Relaxed structures: Fm-3m SrF2(111) on P-3m1 SrMg2Sb2(0001)

4 cells of SrF2(111) on 3 of SrMg2Sb2(0001), with [1-10] along [1-100]; the film is strained by +0.0% and +0.0% in the plane and +0.1% along its normal. The learned potential PET-MAD placed the film on the substrate, for up to three pairs of terminations. DFT then relaxed up to 6 Å on each side of the interface, with the rest of the substrate held and the rest of the film rigid, and the same atoms of each slab alone.

The interface (48 F, 18 Mg, 18 Sb and 33 Sr atoms), relaxed in r2SCAN+rVV10:
117
Lattice="0 8.1642 0 -7.0704 -4.0821 0 0 0 56" pbc="T T F"
Mg -4.717 -2.717 7.27
Mg -2.361 1.365 7.27
Mg -0.004 5.447 7.27
Sb -2.359 -1.358 7.825
Sb -4.715 2.724 7.825
Sb -0.002 2.724 7.825
Sr -7.068 -4.08 9.932
Sr -4.711 0.002 9.932
Sr -2.354 4.084 9.932
Sb -4.714 -2.721 11.923
Sb -2.357 1.361 11.923
Sb 0 5.443 11.923
Mg -2.357 -1.361 12.819
Mg -4.714 2.721 12.819
Mg 0 2.721 12.819
Mg -4.714 -2.721 14.823
Mg -2.357 1.361 14.823
Mg 0 5.443 14.823
Sb -2.357 -1.361 15.719
Sb -4.714 2.721 15.719
Sb 0 2.721 15.719
Sr -4.714 0 17.733
Sr 0 0 17.733
Sr -2.357 4.082 17.733
Sb -4.714 -2.721 19.747
Sb -2.357 1.361 19.747
Sb 0 5.443 19.747
Mg -2.357 -1.361 20.643
Mg -4.714 2.721 20.643
Mg 0 2.721 20.643
Mg -4.714 -2.721 22.647
Mg -2.357 1.361 22.647
Mg 0 5.443 22.647
Sb -2.357 -1.361 23.544
Sb -4.714 2.721 23.544
Sb 0 2.721 23.544
Sr -7.025 -4.056 25.551
Sr -4.707 -0.052 25.551
Sr -2.403 4.104 25.552
Sb -7.069 1.356 27.413
Sb -2.353 1.361 27.366
Sb -4.713 5.441 28.317
Mg -2.111 -1.217 28.392
Mg -4.707 2.436 28.392
Mg -0.242 2.855 28.395
F -1.451 -0.798 30.213
F -4.672 1.654 30.213
F -0.937 3.217 30.216
Sr -7.066 1.357 31.085
Sr -7 -2.816 31.381
Sr -3.642 -0.695 31.38
Sr -3.485 3.499 31.38
F -5.979 -0.509 32.037
F -5.992 3.232 32.036
F -2.157 5.431 32.036
F -2.352 1.356 32.071
F -4.708 5.439 32.119
F -3.512 -0.64 33.779
F -7.065 1.357 33.77
F -0.042 1.35 33.779
F -3.501 3.36 33.778
Sr -5.893 -0.688 34.566
Sr -2.352 1.357 34.627
Sr -5.881 3.394 34.566
Sr -2.352 5.445 34.566
F -4.708 1.357 35.411
F -1.173 3.397 35.411
F -4.708 5.439 35.411
F -1.173 7.48 35.411
F -5.887 -0.684 37.08
F -2.352 1.356 37.08
F -5.887 3.398 37.08
F -2.352 5.439 37.08
Sr -4.708 1.357 37.915
Sr -1.173 3.397 37.915
Sr -4.708 5.439 37.915
Sr -1.173 7.48 37.915
F -7.065 -2.726 38.749
F -3.53 -0.684 38.749
F -7.065 1.357 38.749
F -3.53 3.398 38.749
F -4.708 1.357 40.418
F -1.173 3.397 40.418
F -4.708 5.439 40.418
F -1.173 7.48 40.418
Sr -7.065 -2.726 41.252
Sr -3.53 -0.684 41.252
Sr -7.065 1.357 41.252
Sr -3.53 3.398 41.252
F -5.887 -0.684 42.087
F -2.352 1.356 42.087
F -5.887 3.398 42.087
F -2.352 5.439 42.087
F -7.065 -2.726 43.756
F -3.53 -0.684 43.756
F -7.065 1.357 43.756
F -3.53 3.398 43.756
Sr -5.888 -0.684 44.592
Sr -2.353 1.357 44.592
Sr -5.888 3.398 44.592
Sr -2.353 5.439 44.592
F -4.706 1.357 45.431
F -1.171 3.398 45.431
F -4.706 5.439 45.431
F -1.171 7.48 45.431
F -5.883 -0.684 47.069
F -2.348 1.357 47.069
F -5.883 3.398 47.069
F -2.348 5.439 47.069
Sr -4.705 1.357 47.908
Sr -1.169 3.398 47.908
Sr -4.705 5.439 47.908
Sr -1.169 7.48 47.908
F -7.059 -2.723 48.723
F -3.524 -0.682 48.723
F -7.059 1.359 48.723
F -3.524 3.4 48.723

The strained slab of Fm-3m SrF2(111) alone (48 F and 24 Sr atoms), relaxed in r2SCAN+rVV10:
72
Lattice="0 8.1642 0 -7.0704 -4.0821 0 0 0 32" pbc="T T F"
F -4.703 1.35 6.861
F -1.169 3.393 6.859
F -4.704 5.434 6.857
F -1.169 7.476 6.859
Sr -7.062 -2.729 7.677
Sr -3.527 -0.688 7.676
Sr -7.061 1.353 7.678
Sr -3.526 3.394 7.677
F -5.883 -0.689 8.517
F -2.347 1.354 8.517
F -5.882 3.394 8.516
F -2.347 5.434 8.516
F -7.063 -2.729 10.154
F -3.528 -0.687 10.152
F -7.062 1.354 10.152
F -3.528 3.396 10.153
Sr -5.885 -0.688 10.995
Sr -2.349 1.355 10.995
Sr -5.884 3.396 10.995
Sr -2.349 5.438 10.994
F -4.706 1.355 11.831
F -1.171 3.396 11.831
F -4.706 5.438 11.831
F -1.171 7.478 11.831
F -5.884 -0.686 13.5
F -2.349 1.355 13.5
F -5.884 3.396 13.5
F -2.349 5.437 13.5
Sr -4.706 1.355 14.334
Sr -1.171 3.396 14.334
Sr -4.706 5.438 14.334
Sr -1.171 7.478 14.334
F -7.063 -2.727 15.168
F -3.527 -0.686 15.168
F -7.063 1.355 15.168
F -3.527 3.396 15.168
F -4.706 1.355 16.837
F -1.171 3.396 16.837
F -4.706 5.438 16.837
F -1.171 7.478 16.837
Sr -7.063 -2.727 17.672
Sr -3.527 -0.686 17.672
Sr -7.063 1.355 17.672
Sr -3.527 3.396 17.672
F -5.884 -0.686 18.506
F -2.349 1.355 18.506
F -5.884 3.396 18.506
F -2.349 5.437 18.506
F -7.063 -2.727 20.175
F -3.527 -0.686 20.175
F -7.063 1.355 20.175
F -3.527 3.396 20.175
Sr -5.886 -0.686 21.011
Sr -2.35 1.355 21.011
Sr -5.886 3.397 21.011
Sr -2.35 5.438 21.011
F -4.704 1.356 21.851
F -1.169 3.397 21.851
F -4.704 5.438 21.851
F -1.169 7.479 21.851
F -5.88 -0.685 23.488
F -2.345 1.356 23.488
F -5.88 3.397 23.488
F -2.345 5.438 23.488
Sr -4.702 1.356 24.327
Sr -1.167 3.397 24.327
Sr -4.702 5.438 24.327
Sr -1.167 7.479 24.327
F -7.057 -2.724 25.143
F -3.522 -0.683 25.143
F -7.057 1.358 25.143
F -3.522 3.399 25.143
